Relaxed surfaces of Ta2Cr2C3 (R-3m)

Miller indices refer to the conventional cell with roughly a = 3.0 Å, c = 27.5 Å. A slab's termination, or an adsorbate's site, needn't be the most stable one. Unless it was free, the lattice is the bulk crystal's, which may come from another functional.

A (10-17) slab (15 C, 10 Cr and 10 Ta atoms), relaxed in r2SCAN:
35
Lattice="3.0792 0 0 -1.5396 11.3948 0 0 0 24.3633" pbc="T T F"
C 1.54 2.633 7.62
C 1.54 5.778 7.719
Cr 1.54 9.618 7.74
C 0 10.904 7.659
Ta 0 1.09 7.802
Ta 0 4.187 7.836
Cr 0 7.056 8.028
Cr 0 11.029 9.787
C 0 0.912 9.911
C 0 4.105 9.919
Ta 1.54 2.512 9.958
Ta 1.54 5.718 9.997
C 0 7.32 9.987
Cr 1.54 8.58 10.187
Cr 0 1.113 11.924
Ta 0 3.989 12.143
C 1.54 2.356 12.171
C 1.54 5.571 12.182
Ta 0 7.153 12.22
C 1.54 8.786 12.192
Cr 0 10.029 12.44
Cr 1.54 2.561 14.176
C 0 3.821 14.376
Ta 1.54 5.423 14.367
C 0 7.037 14.445
Ta 1.54 8.63 14.406
C 0 10.23 14.453
Cr 0 0.112 14.576
Cr 0 4.085 16.335
Ta 0 6.954 16.527
Cr 1.54 1.524 16.624
C 1.54 5.363 16.644
Ta 0 10.052 16.561
C 0 0.237 16.704
C 1.54 8.509 16.744

A (0001) slab (6 C, 4 Cr and 4 Ta atoms), relaxed in r2SCAN:
14
Lattice="3.0792 0 0 -1.5396 2.6666 0 0 0 31.6626" pbc="T T F"
Cr 0 0 7.464
C 0 1.778 8.352
Ta 1.54 0.889 9.727
C 0 0 11.059
Ta 0 1.778 12.389
C 1.54 0.889 13.74
Cr 0 0 14.669
Cr 0 1.778 16.993
C 1.54 0.889 17.923
Ta 0 0 19.274
C 0 1.778 20.603
Ta 1.54 0.889 21.935
C 0 0 23.311
Cr 0 1.778 24.199

A (1 0 -1 10) slab (18 C, 12 Cr and 12 Ta atoms), relaxed in r2SCAN:
42
Lattice="3.0792 0 0 0 13.0436 0 0 0 25.71" pbc="T T F"
C 0 8.824 7.418
Cr 1.54 10.098 7.485
Ta 1.54 7.28 7.835
C 0 5.724 7.876
Ta 1.54 4.241 8.319
C 0 2.66 8.441
Cr 1.54 1.407 8.727
C 1.54 10.807 9.362
Cr 0 12.092 9.477
Ta 0 9.214 9.687
C 1.54 7.587 9.886
Ta 0 6.013 10.205
C 1.54 4.428 10.426
Cr 0 3.141 10.517
Cr 1.54 0.837 11.372
C 0 12.587 11.396
Ta 1.54 10.982 11.627
C 0 9.416 11.882
Ta 1.54 7.854 12.095
Cr 1.54 4.967 12.376
C 0 6.243 12.398
C 1.54 1.35 13.313
Cr 0 2.626 13.335
Ta 0 12.783 13.616
C 1.54 11.22 13.829
Ta 0 9.655 14.084
Cr 0 6.756 14.339
C 1.54 8.049 14.315
Cr 1.54 4.452 15.194
C 0 3.165 15.284
Ta 1.54 1.58 15.506
C 0 0.006 15.825
Ta 1.54 11.423 16.024
Cr 1.54 8.545 16.234
C 0 9.83 16.349
Cr 0 6.186 16.984
C 1.54 4.933 17.27
Ta 0 3.352 17.392
C 1.54 1.869 17.835
Ta 0 0.313 17.877
Cr 0 10.539 18.227
C 1.54 11.813 18.293

A (10-14) slab (15 C, 10 Cr and 10 Ta atoms), relaxed in r2SCAN:
35
Lattice="3.0792 0 0 0 10.1867 0 0 0 27.3747" pbc="T T F"
Cr 0 3.007 7.885
C 1.54 4.25 8.011
Ta 0 5.78 8.477
C 1.54 7.311 8.607
Ta 0 8.78 9.153
C 1.54 0.179 9.342
Cr 0 1.358 9.85
Cr 1.54 3.946 10.13
C 0 5.169 10.505
Ta 1.54 6.719 10.88
C 0 8.284 11.177
Ta 1.54 9.849 11.577
C 0 1.23 11.875
Cr 1.54 2.389 12.354
Cr 0 4.945 12.524
C 1.54 6.113 13.017
Ta 0 7.721 13.315
C 1.54 9.26 13.684
Ta 0 0.611 14.052
C 1.54 2.219 14.35
Cr 0 3.387 14.844
Cr 1.54 5.944 15.013
C 0 7.102 15.493
Ta 1.54 8.67 15.791
C 0 0.048 16.191
Ta 1.54 1.613 16.488
C 0 3.163 16.863
Cr 1.54 4.386 17.238
Cr 0 6.974 17.518
C 1.54 8.153 18.026
Ta 0 9.739 18.215
C 1.54 1.021 18.761
Ta 0 2.552 18.891
C 1.54 4.082 19.357
Cr 0 5.325 19.483
